Relaxed structures from a DFT study of an ordered monolayer of the carboxylic acid C19H38O2 (R-COOH → RCOO* + H*, R = octadecyl, H* on a surface anion) on bare anatase TiO2(101)

They can include metastable forms, forms that only their symmetry keeps from distorting, and reference structures, such as a clean host or a free molecule. Many lattices were held, and may come from another functional. Learned potentials proposed many of the starting structures, and made any amorphous part.

A slab (38 C, 76 H, 36 O and 16 Ti atoms), relaxed in rev-vdW-DF2 with the first 12 atoms held:
166
Lattice="1.8875 5.1237 0 -7.5501 0 0 0 0 60" pbc="T T F"
O -3.777 1.525 1
O -0.002 1.525 1
O -5.664 3.627 1.66
O -1.889 3.627 1.66
Ti -3.776 3.12 1.878
Ti -0.001 3.12 1.878
Ti -3.777 0.345 2.408
Ti -0.002 0.345 2.408
O -3.777 5.083 2.402
O -0.002 5.083 2.402
O -3.776 2.171 3.378
O -0.001 2.171 3.378
O -5.664 5.035 4.483
O -1.889 5.035 4.486
Ti -3.775 1.652 5.322
Ti -0.002 1.651 5.318
O -5.664 2.071 5.396
O -1.889 2.073 5.395
O -3.775 3.567 5.988
O -0.002 3.567 5.99
Ti -5.664 3.929 6.082
Ti -1.889 3.933 6.084
O -3.771 0.639 6.892
O -0.002 0.638 6.888
O -5.662 3.562 8.047
O -1.892 3.563 8.058
Ti -3.772 0.248 8.819
Ti 0.001 0.248 8.808
O -5.66 0.648 8.93
O -1.885 0.647 8.94
O 0 2.122 9.546
O -3.772 2.117 9.571
Ti -5.663 2.491 9.68
Ti -1.884 2.497 9.689
O -5.647 4.335 10.41
O -1.878 4.343 10.424
O -5.693 2.157 11.62
O -1.866 2.179 11.641
Ti -5.64 4.024 12.321
Ti -1.879 4.025 12.34
O -3.759 4.409 12.428
O 0.017 4.408 12.436
O -3.765 0.737 13.111
O 0.022 0.712 13.171
Ti -5.64 1.14 13.279
Ti -1.869 1.102 13.267
O -5.599 2.947 13.952
O -1.864 2.946 13.985
H -5.232 3.364 14.875
H -1.811 2.979 15
O -5.588 0.495 15.135
O -1.919 0.563 15.13
O -4.802 3.903 16.087
C -4.144 4.975 16.161
C -1.888 1.09 16.332
O -1.793 2.323 16.527
H 0.745 4.468 17.231
H -0.988 4.589 17.253
C -1.962 0.06 17.432
C -5.749 0.445 17.527
H -4.829 1.051 17.467
H -6.568 1.168 17.723
H -2.945 3.833 18.415
H -4.697 3.855 18.515
C -3.806 4.498 18.615
C -1.905 0.551 18.876
H -1.009 1.179 19.034
H -2.773 1.201 19.095
H -0.879 3.836 19.613
H 0.882 3.843 19.583
C 0.002 4.472 19.826
C -3.734 5.02 20.049
H -4.731 0.54 20.189
H -6.501 0.536 20.264
H -4.549 3.177 20.811
H -2.789 3.239 20.816
C -3.692 3.846 21.027
C 0.027 4.799 21.319
H -0.989 0.32 21.55
H -2.757 0.266 21.589
H -0.762 2.871 21.895
H 1 2.96 21.911
C 0.085 3.529 22.173
C -3.713 4.201 22.512
H -4.63 4.775 22.749
H -2.862 4.866 22.756
H -4.482 2.268 23.085
H -2.723 2.386 23.135
C -3.651 2.941 23.376
C 0.057 3.759 23.684
H -0.867 4.305 23.959
H 0.898 4.418 23.978
H -0.691 1.784 24.15
H -6.482 1.92 24.212
C 0.132 2.451 24.476
C -3.712 3.177 24.883
H -4.648 3.709 25.141
H -2.885 3.848 25.191
H -4.443 1.195 25.334
H -2.686 1.349 25.41
C -3.629 1.869 25.67
C 0.063 2.626 25.993
H -0.878 3.144 26.262
H 0.882 3.294 26.326
H -0.662 0.631 26.407
H -6.455 0.789 26.487
C 0.15 1.301 26.753
C -3.71 2.035 27.185
H -4.656 2.544 27.452
H -2.897 2.706 27.528
H -4.426 0.033 27.577
H -2.67 0.199 27.663
C -3.618 0.704 27.931
C 0.066 1.45 28.272
H -0.882 1.956 28.541
H -6.674 2.121 28.621
H 1.239 4.569 28.662
H -4.555 4.737 28.749
C -7.391 0.117 29.016
C -3.706 0.84 29.45
H -4.654 1.345 29.72
H -2.897 1.508 29.806
H -2.537 3.958 29.821
H -0.78 4.122 29.912
C -1.729 4.625 30.182
C 0.068 0.254 30.536
H -0.879 0.761 30.804
H -6.672 0.92 30.893
H 1.23 3.375 30.916
H -4.563 3.533 31.006
C -5.51 4.041 31.273
C -1.822 4.754 31.702
H -4.657 0.138 31.97
H -2.9 0.295 32.062
H -2.553 2.753 32.079
H -0.795 2.905 32.165
C -1.74 3.416 32.435
C -5.601 4.173 32.794
H 1.005 4.686 33.062
H -6.343 2.176 33.17
H -4.787 4.833 33.154
H -4.584 2.319 33.254
C -5.526 2.834 33.527
C -1.827 3.555 33.955
H -2.768 4.076 34.219
H -1.009 4.213 34.307
H -2.59 1.571 34.359
H -0.829 1.693 34.431
C -1.762 2.223 34.701
C -5.61 2.962 35.048
H 1.002 3.481 35.322
H -6.377 0.979 35.431
H -4.789 3.613 35.408
H -4.617 1.091 35.477
C -5.543 1.618 35.776
C -1.835 2.377 36.222
H -2.755 2.933 36.485
H -0.995 3.01 36.561
H -2.664 0.411 36.677
H -0.888 0.479 36.735
C -1.808 1.043 36.965
C -5.591 1.751 37.297
H -6.517 2.251 37.624
H -4.743 2.349 37.67
H -5.549 0.768 37.793
H -1.85 1.183 38.057

A slab (38 C, 76 H, 36 O and 16 Ti atoms), relaxed in rev-vdW-DF2 with the first 12 atoms held:
166
Lattice="1.8875 5.1237 0 -7.5501 0 0 0 0 60" pbc="T T F"
O -3.777 1.525 1
O -0.002 1.525 1
O -5.664 3.627 1.66
O -1.889 3.627 1.66
Ti -3.776 3.12 1.878
Ti -0.001 3.12 1.878
Ti -3.777 0.345 2.408
Ti -0.002 0.345 2.408
O -3.777 5.083 2.402
O -0.002 5.083 2.402
O -3.776 2.171 3.378
O -0.001 2.171 3.378
O -5.664 5.036 4.476
O -1.891 5.033 4.483
Ti -3.775 1.646 5.331
Ti -0.006 1.659 5.317
O -5.665 2.073 5.388
O -1.89 2.068 5.399
O -3.776 3.565 5.991
O -0.004 3.568 5.973
Ti -5.662 3.93 6.06
Ti -1.89 3.94 6.082
O -3.78 0.63 6.893
O 0.006 0.635 6.885
O -5.686 3.549 8.028
O -1.873 3.555 8.056
Ti -0.01 0.246 8.799
Ti -3.766 0.216 8.853
O -5.663 0.617 8.936
O -1.884 0.633 8.936
O -3.773 2.118 9.502
O -0.001 2.097 9.573
Ti -5.656 2.475 9.624
Ti -1.891 2.499 9.684
O -5.659 4.302 10.39
O -1.863 4.32 10.451
O -5.584 2.148 11.593
O -1.983 2.116 11.608
Ti -5.646 4.027 12.285
Ti -1.862 3.954 12.452
O 0.019 4.301 12.539
O -3.753 4.402 12.484
O 0.001 0.8 12.733
Ti -5.7 1.11 13.169
Ti -1.876 1.135 13.232
O -3.759 0.646 13.331
O -5.512 2.919 13.951
O -1.938 2.859 13.964
H -4.98 3.01 14.799
O -6.386 0.659 15.048
O -1.115 0.599 15.087
H -2.09 3.255 15.42
C 0.032 0.63 15.653
O -4.301 2.831 16.348
O -2.087 3.351 16.449
C -3.257 3.035 16.981
C 0.07 0.678 17.161
H -0.105 1.744 17.413
H -6.454 0.441 17.482
H 1.053 3.879 17.536
H -1.983 0.096 17.565
C 0.923 4.924 17.871
C -3.197 2.963 18.49
H -4.057 0.996 18.711
H -5.23 2.311 18.85
H -2.168 2.699 18.782
H -3.361 3.992 18.866
C -4.204 2.011 19.126
C 1.078 5.002 19.393
H -0.945 0.927 19.728
H -5.434 4.735 19.669
H 0.223 3.058 19.798
H -0.928 4.393 19.93
C 0.113 4.099 20.161
C -4.042 1.988 20.645
H -3.001 1.706 20.897
H -4.864 0.017 20.993
H -4.176 3.016 21.038
H -6.047 1.325 21.13
C -5.002 1.049 21.37
C 0.325 4.127 21.676
H 1.373 3.85 21.905
H -1.686 0.041 22.045
H -0.494 2.165 22.078
H -1.669 3.478 22.218
C -0.621 3.203 22.445
C -4.8 1.067 22.885
H -3.75 0.801 23.116
H -4.936 2.101 23.257
H -3.71 4.218 23.281
H -6.788 0.394 23.415
C -5.737 0.132 23.645
C -0.405 3.232 23.959
H 0.646 2.965 24.186
H -0.539 4.268 24.328
H -1.202 1.261 24.366
H -2.392 2.561 24.5
C -1.34 2.299 24.729
C -5.521 0.17 25.157
H -2.581 5.035 25.384
H -5.66 1.208 25.519
H -4.423 3.323 25.571
H -5.616 4.62 25.703
C -4.564 4.362 25.931
C -1.127 2.335 26.243
H -0.075 2.074 26.472
H -1.265 3.373 26.607
H -1.92 0.364 26.655
H -3.112 1.662 26.788
C -2.06 1.402 27.016
C -4.344 4.407 27.442
H -3.291 4.151 27.669
H -6.372 0.323 27.8
H -5.13 2.436 27.864
H 1.225 3.732 27.993
C -5.272 3.476 28.221
C -1.843 1.443 28.53
H -0.79 1.185 28.757
H -1.982 2.482 28.89
H -0.742 4.595 28.953
H -3.826 0.766 29.077
C -2.773 0.512 29.308
C -5.052 3.526 29.732
H -3.998 3.273 29.959
H -5.196 4.566 30.087
H -5.831 1.553 30.162
H 0.518 2.845 30.282
C -5.978 2.594 30.513
C -2.557 0.563 30.821
H -1.504 0.312 31.051
H -2.703 1.603 31.176
H -1.445 3.713 31.254
H -2.65 5.001 31.369
C -1.596 4.754 31.603
C -5.761 2.654 32.024
H -4.706 2.409 32.254
H -5.911 3.695 32.373
H -6.525 0.679 32.472
H -0.187 1.961 32.575
C -6.682 1.722 32.812
C -1.382 4.816 33.115
H -0.326 4.577 33.346
H -3.425 0.733 33.463
H -2.135 2.837 33.563
H -3.354 4.112 33.669
C -2.297 3.879 33.903
C -6.47 1.801 34.324
H -5.411 1.575 34.557
H 0.914 2.844 34.659
H -5.3 4.942 34.807
H -0.883 1.069 34.864
C 0.174 0.864 35.121
C -2.083 3.955 35.415
H -1.022 3.74 35.642
H -2.261 4.992 35.755
H -2.798 1.952 35.898
H -4.046 3.211 36.011
C -2.981 2.997 36.197
C 0.359 0.979 36.636
H -6.13 0.796 36.888
H 0.148 2.019 36.948
H -1.597 0.203 37.215
H -5.98 4.093 37.155
H -2.808 3.069 37.283
C -0.531 0.018 37.423
H -0.379 0.121 38.509

A slab (38 C, 76 H, 36 O and 16 Ti atoms), relaxed in rev-vdW-DF2 with the first 12 atoms held:
166
Lattice="1.8875 5.1237 0 -7.5501 0 0 0 0 60" pbc="T T F"
O -3.777 1.525 1
O -0.002 1.525 1
O -5.664 3.627 1.66
O -1.889 3.627 1.66
Ti -3.776 3.12 1.878
Ti -0.001 3.12 1.878
Ti -3.777 0.345 2.408
Ti -0.002 0.345 2.408
O -3.777 5.083 2.402
O -0.002 5.083 2.402
O -3.776 2.171 3.378
O -0.001 2.171 3.378
O -5.662 5.035 4.48
O -1.889 5.035 4.486
Ti -3.775 1.65 5.323
Ti 0 1.656 5.328
O -5.661 2.07 5.397
O -1.888 2.073 5.394
O -3.774 3.567 5.99
O 0 3.565 5.986
Ti -5.661 3.939 6.067
Ti -1.888 3.931 6.085
O -3.766 0.635 6.894
O -0.003 0.635 6.889
O -5.659 3.557 8.037
O -1.893 3.554 8.055
Ti -3.773 0.235 8.819
Ti 0.005 0.243 8.833
O -5.656 0.641 8.921
O -1.886 0.631 8.951
O 0.001 2.114 9.547
O -3.77 2.113 9.553
Ti -5.657 2.506 9.639
Ti -1.887 2.483 9.689
O -5.64 4.321 10.414
O -1.884 4.322 10.429
O -5.677 2.127 11.584
O -1.879 2.143 11.642
Ti -1.871 4.013 12.344
Ti -5.632 3.999 12.386
O 0.017 4.408 12.448
O -3.755 4.377 12.467
O -3.769 0.731 13.131
O 0.03 0.709 13.204
Ti -5.661 1.176 13.191
Ti -1.88 1.109 13.286
O -5.634 2.927 13.921
O -1.837 2.918 13.991
H -1.38 3.227 14.891
O -1.907 0.397 15.131
H -4.897 2.846 15.14
O -5.462 0.599 15.286
O -4.556 2.511 16.086
O -0.641 3.586 16.105
C 0.044 4.642 16.076
C -4.94 1.266 16.219
H -5.543 4.693 16.812
C 1.004 4.948 17.203
H -0.875 0.92 17.349
H -2.517 4.771 17.487
C -4.774 0.682 17.596
H -5.802 0.592 17.994
H -2.87 1.498 18.245
H 0.889 3.119 18.367
H -4.235 2.578 18.469
C 0.723 4.201 18.51
C -3.929 1.523 18.555
H -0.345 4.307 18.772
H -4.902 4.496 19.461
H -0.364 0.718 19.658
C 1.585 4.734 19.655
C -4.065 1.093 20.016
H -3.818 0.019 20.133
H -5.124 1.195 20.326
H -2.121 1.775 20.685
H -3.385 3.004 20.754
C -3.186 1.931 20.945
H -6.186 3.134 21.115
C 1.22 4.23 21.054
H 0.144 4.411 21.246
H -4.419 4.717 21.94
H 0.066 0.905 21.983
C -5.49 4.934 22.122
C -3.396 1.646 22.432
H -3.216 0.571 22.636
H -4.457 1.829 22.693
H -1.436 2.285 23.092
H -2.653 3.564 23.094
C -2.497 2.494 23.333
C -5.824 4.595 23.575
H -5.683 3.511 23.755
H 0.657 4.802 23.773
H -5.774 0.057 24.335
H -6.97 1.354 24.324
C -6.84 0.275 24.543
C -2.73 2.277 24.828
H -2.576 1.208 25.075
H -3.788 2.494 25.071
H -1.962 4.203 25.441
H -0.76 2.909 25.467
C -1.818 3.136 25.705
C -7.118 0.039 26.027
H -0.629 0.264 26.249
H -5.088 4.091 26.269
H -5.154 0.659 26.687
H -6.349 1.958 26.652
C -6.213 0.89 26.918
C -2.048 2.956 27.206
H -3.104 3.188 27.448
H -1.903 1.891 27.476
H -0.071 3.588 27.819
H -1.265 4.889 27.774
C -1.126 3.827 28.059
C -6.448 0.718 28.418
H 0.047 0.953 28.658
H -4.415 4.779 28.698
H -4.47 1.357 29.019
H -5.664 2.657 28.963
C -5.524 1.599 29.261
C -1.347 3.679 29.564
H -2.401 3.919 29.808
H -1.203 2.62 29.856
H -2.443 0.497 30.091
H 0.635 4.317 30.156
C -0.418 4.564 30.396
C -5.737 1.471 30.769
H -6.79 1.713 31.014
H -5.589 0.417 31.076
H -3.753 2.129 31.331
H -4.951 3.425 31.26
C -4.805 2.373 31.578
C -0.637 4.443 31.903
H -1.69 4.688 32.143
H -0.493 3.389 32.213
H -1.736 1.27 32.407
H 1.345 5.093 32.484
C -1.595 0.216 32.722
C -5.005 2.274 33.091
H -6.057 2.516 33.34
H -4.853 1.225 33.413
H -3.02 2.946 33.628
H -4.224 4.236 33.554
C -4.07 3.189 33.881
C -1.814 0.106 34.23
H -2.87 0.345 34.466
H 0.223 4.179 34.546
H -1.054 2.067 34.737
H 0.16 0.785 34.805
C -0.896 1.015 35.047
C -4.258 3.102 35.396
H -4.095 2.057 35.727
H -5.309 3.338 35.651
H -2.279 3.806 35.899
H -3.504 5.074 35.854
C -3.325 4.03 36.175
C -1.106 0.897 36.558
H -2.167 1.099 36.794
H 0.966 4.975 36.868
H -0.41 2.892 37.104
H -6.693 1.644 37.155
C -0.209 1.838 37.362
C -3.492 3.922 37.69
H -3.282 2.898 38.04
H -4.522 4.171 37.996
H -2.81 4.603 38.224
H -0.366 1.724 38.446

A slab (38 C, 76 H, 52 O and 24 Ti atoms), relaxed in rev-vdW-DF2 with the first 18 atoms held:
190
Lattice="-9.4376 5.1237 0 -1.8875 -5.1237 0 0 0 60" pbc="T T F"
O -1.889 -3.598 1
O -7.552 1.525 1
O -3.777 1.525 1
O -7.552 -1.496 1.66
O -3.777 -1.496 1.66
O -9.44 3.627 1.66
Ti -5.664 -2.004 1.878
Ti -1.889 -2.004 1.878
Ti -7.551 3.12 1.878
Ti -1.89 -4.779 2.408
O -9.439 -0.04 2.402
O -5.664 -0.04 2.402
O -1.889 -0.04 2.402
Ti -7.552 0.345 2.408
Ti -3.777 0.345 2.408
O -5.664 -2.953 3.378
O -1.889 -2.953 3.378
O -7.552 2.171 3.378
O -7.546 -0.086 4.478
O -3.772 -0.089 4.488
O -9.439 5.036 4.489
Ti -1.883 -3.467 5.324
Ti -7.547 1.651 5.324
Ti -3.77 1.656 5.322
O -3.77 -3.046 5.393
O -9.436 2.075 5.399
O -5.657 2.071 5.395
O -5.655 -1.555 5.99
O -1.882 -1.558 5.998
O -7.55 3.569 5.984
Ti -7.548 -1.19 6.074
Ti -3.771 -1.188 6.083
Ti -9.433 3.938 6.083
O -1.889 -4.482 6.896
O -7.546 0.638 6.887
O -3.757 0.638 6.893
O -7.552 -1.57 8.022
O -3.756 -1.562 8.064
O -9.425 3.571 8.066
Ti -1.875 -4.868 8.824
Ti -7.54 0.233 8.824
Ti -3.761 0.247 8.816
O -5.652 0.623 8.919
O -9.431 0.659 8.934
O -1.871 0.641 8.964
O -5.645 -2.998 9.507
O -1.879 -2.998 9.582
O -7.54 2.106 9.562
Ti -5.653 2.488 9.646
Ti -3.767 -2.624 9.692
Ti -9.42 2.501 9.681
O -7.562 -0.825 10.386
O -3.763 -0.779 10.441
O -9.402 4.354 10.441
O -5.574 2.118 11.565
O -9.438 2.191 11.629
O -3.817 -2.957 11.661
Ti -7.5 -1.191 12.345
Ti -9.438 4.053 12.349
Ti -3.797 -1.069 12.351
O -1.875 -0.655 12.424
O -9.427 -0.765 12.52
O -5.636 -0.806 12.512
O -7.521 0.779 12.746
O -1.84 -4.415 13.213
Ti -9.33 1.093 13.189
Ti -3.758 -4.002 13.272
O -3.796 0.713 13.272
Ti -5.696 1.208 13.27
O -5.675 2.901 13.917
O -3.598 -2.17 14
O -9.565 2.903 13.994
H -3.015 -1.953 14.786
H -10.135 3.13 14.781
O -8.683 0.533 15.041
O -6.414 0.485 15.078
O -1.836 0.518 15.132
C -7.561 0.129 15.519
O -1.902 -1.52 16.055
H -7.441 3.165 16.083
C -1.913 -0.26 16.152
H -6.858 -1.614 16.468
C -7.598 -0.826 16.691
C -7.088 3.703 16.981
H -9.7 -0.604 17.151
H -2.698 1.292 17.358
C -1.988 0.453 17.484
H -2.887 -4.188 17.622
H -7.205 -0.279 17.57
H -8.882 1.673 17.658
H -4.076 -1.427 17.814
H -6.387 1.923 18.002
C -7.082 2.766 18.19
C -8.476 2.229 18.525
H -1.712 -1.318 18.671
C -3.816 -0.861 18.728
C -2.352 -0.419 18.675
H -4.476 0.03 18.744
H -9.16 3.088 18.664
H -6.678 3.299 19.073
H -10.291 0.226 19.243
H -5.826 -2.791 19.302
H -2.115 0.133 19.601
H -7.823 0.5 19.665
C -8.522 1.353 19.779
H -3.396 -2.599 19.93
C -4.063 -1.715 19.969
C -9.92 0.821 20.1
C -5.498 -2.192 20.174
H -6.181 -1.32 20.219
H -10.62 1.676 20.198
H -8.144 1.932 20.644
H -9.836 3.946 20.798
H -3.746 -1.145 20.865
H -5.486 0.962 20.854
H -9.276 -0.874 21.287
C -9.987 -0.027 21.372
H -3.042 1.252 21.409
C -5.635 -3.018 21.452
H -0.772 0.281 21.722
C -5.153 1.574 21.714
C -9.5 4.555 21.658
H -5.864 2.422 21.775
H -9.638 0.573 22.234
H -1.91 -2.531 22.303
H -5.308 -2.405 22.315
H -6.982 -0.401 22.418
H -4.528 -0.102 22.929
H -8.903 2.866 22.874
C -9.608 3.719 22.933
C -5.24 0.745 22.994
C -1.585 -1.934 23.178
H -2.288 -1.079 23.236
C -6.639 0.205 23.278
H -7.35 1.053 23.351
H -3.46 -3.899 23.813
H -9.283 4.321 23.803
H -4.899 1.358 23.852
H -6.592 3.379 23.977
C -1.715 -2.779 24.444
H -10.452 1.487 24.386
H -6.015 -1.485 24.475
C -6.717 -0.631 24.554
C -3.131 -3.303 24.687
H -3.831 -2.446 24.749
C -8.121 -1.157 24.844
H -8.819 -0.3 24.936
H -1.389 -2.184 25.319
H -3.117 -0.149 25.355
H -6.363 -0.027 25.412
H -8.112 2.054 25.524
H -0.663 0.12 25.891
C -3.252 -4.147 25.955
H -5.636 2.242 26.006
C -6.317 3.111 26.107
C -2.776 0.453 26.22
H -3.476 1.31 26.285
C -7.732 2.614 26.4
H -8.406 3.487 26.513
H -2.915 -3.55 26.824
H -4.635 -1.519 26.933
H -7.83 -1.433 26.971
H -9.67 0.762 27.039
H -2.179 -1.238 27.43
C -2.879 -0.381 27.497
H -7.19 0.841 27.517
C -7.836 1.732 27.644
C -4.286 -0.903 27.785
H -4.988 -0.049 27.85
C -9.269 1.284 27.93
H -9.908 2.179 28.068
H -2.533 0.224 28.357
H -7.433 2.276 28.52
H -4.266 2.26 28.536
H -9.358 4.563 28.493
H -3.669 -2.575 29.005
H -8.785 -0.527 29.015
C -4.371 -1.723 29.073
C -9.414 0.374 29.15
C -5.78 -2.239 29.365
C -10.862 -0.053 29.397
H -2.049 -4.272 29.523
H -6.489 -1.404 29.494
H -4.017 -1.105 29.92
H -9.022 0.889 30.048
H -5.81 -2.848 30.283
H -8.535 3.245 30.508
C -9.145 4.158 30.61
H -0.757 -1.277 30.738
H -8.829 4.666 31.536

A slab (38 C, 76 H, 52 O and 24 Ti atoms), relaxed in rev-vdW-DF2 with the first 18 atoms held:
190
Lattice="-5.6626 -5.1237 0 5.6626 -5.1237 0 0 0 60" pbc="T T F"
O -0.002 -8.722 1
O -1.889 -3.598 1
O 1.886 -3.598 1
O -1.889 -6.62 1.66
O 1.886 -6.62 1.66
O -0.002 -1.496 1.66
Ti -0.001 -7.128 1.878
Ti -1.889 -2.004 1.878
Ti 1.886 -2.004 1.878
Ti -0.002 -9.903 2.408
O -3.777 -5.164 2.402
O -0.002 -5.164 2.402
O 3.773 -5.164 2.402
Ti -1.89 -4.779 2.408
Ti 1.885 -4.779 2.408
O -0.001 -8.077 3.378
O -1.889 -2.953 3.378
O 1.886 -2.953 3.378
O -1.884 -5.21 4.483
O 1.886 -5.21 4.482
O 0.001 -0.082 4.485
Ti 0.002 -8.595 5.325
Ti -1.887 -3.462 5.322
Ti 1.892 -3.459 5.321
O -1.884 -8.167 5.392
O 1.888 -8.166 5.391
O 0.002 -3.048 5.398
O -3.771 -6.677 5.984
O 0.002 -6.673 5.997
O 3.775 -6.676 5.987
Ti -1.883 -6.305 6.075
Ti 1.887 -6.304 6.072
Ti 0.001 -1.187 6.087
O 0.004 -9.599 6.896
O -1.898 -4.482 6.886
O 1.905 -4.482 6.885
O 0.007 -1.557 8.029
O -1.881 -6.677 8.059
O 1.891 -6.675 8.058
Ti 0.005 -10.009 8.828
Ti -1.88 -4.864 8.818
Ti 1.895 -4.856 8.813
O 0.007 -4.485 8.906
O 3.789 -4.465 8.949
O -3.775 -4.467 8.953
O -1.878 -2.991 9.513
O 1.893 -2.991 9.517
O 0.008 -8.126 9.61
Ti -1.878 -7.731 9.674
Ti 1.893 -7.732 9.665
Ti 0.006 -2.635 9.667
O -1.853 -5.878 10.434
O 1.876 -5.874 10.434
O 0.001 -0.835 10.388
O -1.996 -8.038 11.616
O 2.026 -8.033 11.613
O 0.011 -3.026 11.606
Ti 1.879 -6.166 12.344
Ti 0.002 -1.175 12.342
Ti -1.849 -6.178 12.36
O -3.76 -5.865 12.49
O 3.781 -5.863 12.506
O 0.017 -5.847 12.505
O 0.009 -9.432 12.665
Ti -3.816 -4.009 13.139
O 1.93 -4.394 13.249
Ti 3.848 -3.986 13.172
O -1.896 -4.402 13.262
Ti 0.015 -3.879 13.369
O 0.001 -2.162 13.934
O -1.812 -7.314 13.976
O 1.856 -7.33 13.981
H 1.201 -7.183 14.715
H -1.181 -7.03 14.743
O -4.508 -4.535 14.975
O 4.544 -4.536 15.016
O 0.112 -4.528 15.31
C 0.029 -9.922 15.521
O -0.104 -6.721 15.793
C 0.313 -5.543 16.058
H -0.296 -1.406 16.629
H 2.485 -3.827 16.733
C 0.053 -0.377 16.849
H -3.507 -6.003 16.878
H -3.464 -3.544 17.097
H 1.84 -6.239 17.319
C 1.12 -5.4 17.331
C -4.25 -5.52 17.538
H 4.943 -5.037 17.485
C 1.847 -4.086 17.598
H 1.117 -3.265 17.708
C -3.735 -4.148 17.982
H 0.429 -5.64 18.162
H -1.485 -7.855 18.305
H -4.339 -6.168 18.428
H -1.748 -4.884 18.403
H 1.121 -8.72 18.503
H -1.499 -2.417 18.558
H 3.338 -5.123 18.763
C -2.533 -4.291 18.913
C 2.702 -4.223 18.864
C -2.072 -8.147 19.199
H -2.703 -7.275 19.448
C -1.926 -2.98 19.411
H 2.043 -4.435 19.729
H 2.943 -7.462 19.84
H -2.837 -4.892 19.792
H 0.262 -6.836 19.926
H -0.083 -3.915 20.038
H -0.455 -9.274 20.098
H 0.308 -1.425 20.17
C -1.127 -8.436 20.368
C -0.846 -3.234 20.463
C -0.287 -7.234 20.802
C -0.153 -1.986 21.005
H -0.956 -6.418 21.137
H 3.945 -3.672 21.234
H -1.3 -3.788 21.309
H -0.903 -1.303 21.449
H 2.061 -5.91 21.512
H 1.405 -8.354 21.555
H 1.629 -3.051 21.608
H -3.476 -5.728 21.709
C 0.716 -7.561 21.909
C 0.917 -2.323 22.044
C 1.53 -6.353 22.378
C -3.969 -6.237 22.561
H 0.842 -5.567 22.745
H 0.177 -7.995 22.774
H 0.441 -2.844 22.898
H -4.672 -5.497 22.989
H 3.866 -5.015 23.104
H -2.42 -2.343 23.095
H -2.227 -7.362 23.181
H -1.597 -4.927 23.259
C 2.545 -6.692 23.47
C -2.916 -6.607 23.606
C 3.344 -5.484 23.962
C -2.109 -5.413 24.114
H 2.017 -7.153 24.328
H 2.647 -4.715 24.348
H -3.415 -7.102 24.463
H -2.797 -4.65 24.526
H 0.022 -9.274 24.685
H -0.597 -1.477 24.653
H -0.385 -6.552 24.762
H 0.254 -4.115 24.83
C 4.369 -5.833 25.042
C -1.073 -5.789 25.174
C -0.494 -9.752 25.541
C -0.267 -4.595 25.683
H -1.189 -8.988 25.939
H 3.849 -6.305 25.899
H -1.588 -6.274 26.027
H -0.96 -3.828 26.081
H -4.436 -5.757 26.213
H 1.864 -8.439 26.264
H 1.453 -5.724 26.364
H 2.1 -3.301 26.391
C -5.127 -4.989 26.612
C 0.759 -4.956 26.758
C 1.344 -8.917 27.118
C 1.558 -3.748 27.248
H 0.656 -8.149 27.521
H 0.017 -0.342 27.468
H 0.24 -5.43 27.615
H 0.858 -2.966 27.6
H -2.6 -4.931 27.772
H -1.773 -7.551 27.937
H -1.971 -2.486 27.861
H 3.249 -4.865 28.014
C -3.291 -4.171 28.185
C 2.556 -4.072 28.359
C -2.482 -2.985 28.709
C -2.3 -7.977 28.812
H -3.808 -4.661 29.034
H 2.492 -7.352 29.134
H -2.996 -7.19 29.158
H 2.015 -4.498 29.228
H -0.765 -4.138 29.332
H -0.085 -1.699 29.433
H -0.566 -9.057 29.583
C -1.442 -3.375 29.76
C -1.288 -8.292 29.913
H -0.717 -7.396 30.206
C -0.625 -2.185 30.263
H -1.953 -3.864 30.611
H -1.276 -1.423 30.723
H 3.872 -3.554 30.815
H 0.121 -2.489 31.013
